Relaxed structures: WPt8

In WPt8, every W atom was replaced by Zr, Mo or Re. Each began in the structure of WPt8, and the atoms and the lattice relaxed within its symmetry.

WPt8 (I4/mmm), relaxed in LDA (VASP):
{"group": "I4/mmm", "cell": {"a": 8.301, "c": 3.881}, "sites": [["Pt", "8h", 0.1614, 0.1614, 0.5], ["Pt", "8i", 0, 0.329, 0], ["W", "2a", 0, 0, 0]]}

WPt8 (I4/mmm), relaxed in BEEF-vdW (VASP):
{"group": "I4/mmm", "cell": {"a": 8.485, "c": 3.963}, "sites": [["Pt", "8h", 0.1607, 0.1607, 0.5], ["Pt", "8i", 0, 0.3281, 0], ["W", "2a", 0, 0, 0]]}

WPt8 (I4/mmm), relaxed in r2SCAN+SOC (our DFT code):
{"group": "I4/mmm", "cell": {"a": 8.376, "c": 3.915}, "sites": [["Pt", "8h", 0.161, 0.161, 0.5], ["Pt", "8i", 0, 0.3285, 0], ["W", "2a", 0, 0, 0]]}

WPt8 (I4/mmm), relaxed in rev-vdW-DF2 (CP2K):
{"group": "I4/mmm", "cell": {"a": 8.404, "c": 3.928}, "sites": [["Pt", "8h", 0.1611, 0.1611, 0.5], ["Pt", "8i", 0, 0.3286, 0], ["W", "2a", 0, 0, 0]]}

MoPt8 (I4/mmm), relaxed in r2SCAN+SOC (our DFT code):
{"group": "I4/mmm", "cell": {"a": 8.369, "c": 3.917}, "sites": [["Mo", "2a", 0, 0, 0], ["Pt", "8h", 0.1615, 0.1615, 0.5], ["Pt", "8i", 0, 0.329, 0]]}

MoPt8 (I4/mmm), relaxed in HSE06 (our DFT code):
{"group": "I4/mmm", "cell": {"a": 8.361, "c": 3.883}, "sites": [["Mo", "2a", 0, 0, 0], ["Pt", "8h", 0.1608, 0.1608, 0.5], ["Pt", "8i", 0, 0.3286, 0]]}

RePt8 (I4/mmm), relaxed in PBEsol (our DFT code):
{"group": "I4/mmm", "cell": {"a": 8.322, "c": 3.888}, "sites": [["Pt", "8h", 0.1612, 0.1612, 0.5], ["Pt", "8i", 0, 0.3289, 0], ["Re", "2a", 0, 0, 0]]}

RePt8 (I4/mmm), relaxed in LDA (VASP):
{"group": "I4/mmm", "cell": {"a": 8.287, "c": 3.874}, "sites": [["Pt", "8h", 0.1615, 0.1615, 0.5], ["Pt", "8i", 0, 0.3291, 0], ["Re", "2a", 0, 0, 0]]}

RePt8 (I4/mmm), relaxed in BEEF-vdW (VASP):
{"group": "I4/mmm", "cell": {"a": 8.47, "c": 3.955}, "sites": [["Pt", "8h", 0.1607, 0.1607, 0.5], ["Pt", "8i", 0, 0.3283, 0], ["Re", "2a", 0, 0, 0]]}

RePt8 (I4/mmm), relaxed in r2SCAN+SOC (our DFT code):
{"group": "I4/mmm", "cell": {"a": 8.364, "c": 3.908}, "sites": [["Pt", "8h", 0.1612, 0.1612, 0.5], ["Pt", "8i", 0, 0.3286, 0], ["Re", "2a", 0, 0, 0]]}

RePt8 (I4/mmm), relaxed in HSE06 (our DFT code):
{"group": "I4/mmm", "cell": {"a": 8.348, "c": 3.884}, "sites": [["Pt", "8h", 0.1603, 0.1603, 0.5], ["Pt", "8i", 0, 0.3281, 0], ["Re", "2a", 0, 0, 0]]}

RePt8 (I4/mmm), relaxed in rev-vdW-DF2 (CP2K):
{"group": "I4/mmm", "cell": {"a": 8.391, "c": 3.922}, "sites": [["Pt", "8h", 0.1612, 0.1612, 0.5], ["Pt", "8i", 0, 0.3287, 0], ["Re", "2a", 0, 0, 0]]}

ZrPt8 (I4/mmm), held on the lattice of WPt8, relaxed in r2SCAN (our DFT code):
{"group": "I4/mmm", "cell": {"a": 8.383, "c": 3.913}, "sites": [["Pt", "8h", 0.1652, 0.1652, 0.5], ["Pt", "8i", 0, 0.3323, 0], ["Zr", "2a", 0, 0, 0]]}

ZrPt8 (I4/mmm), held on the lattice of WPt8, relaxed in PBEsol (our DFT code):
{"group": "I4/mmm", "cell": {"a": 8.335, "c": 3.895}, "sites": [["Pt", "8h", 0.1653, 0.1653, 0.5], ["Pt", "8i", 0, 0.3323, 0], ["Zr", "2a", 0, 0, 0]]}

ZrPt8 (I4/mmm), held on the lattice of WPt8, relaxed in r2SCAN+SOC (our DFT code):
{"group": "I4/mmm", "cell": {"a": 8.376, "c": 3.915}, "sites": [["Pt", "8h", 0.1654, 0.1654, 0.5], ["Pt", "8i", 0, 0.3324, 0], ["Zr", "2a", 0, 0, 0]]}

ZrPt8 (I4/mmm), held on the lattice of WPt8, relaxed in HSE06 (our DFT code):
{"group": "I4/mmm", "cell": {"a": 8.369, "c": 3.886}, "sites": [["Pt", "8h", 0.165, 0.165, 0.5], ["Pt", "8i", 0, 0.3323, 0], ["Zr", "2a", 0, 0, 0]]}
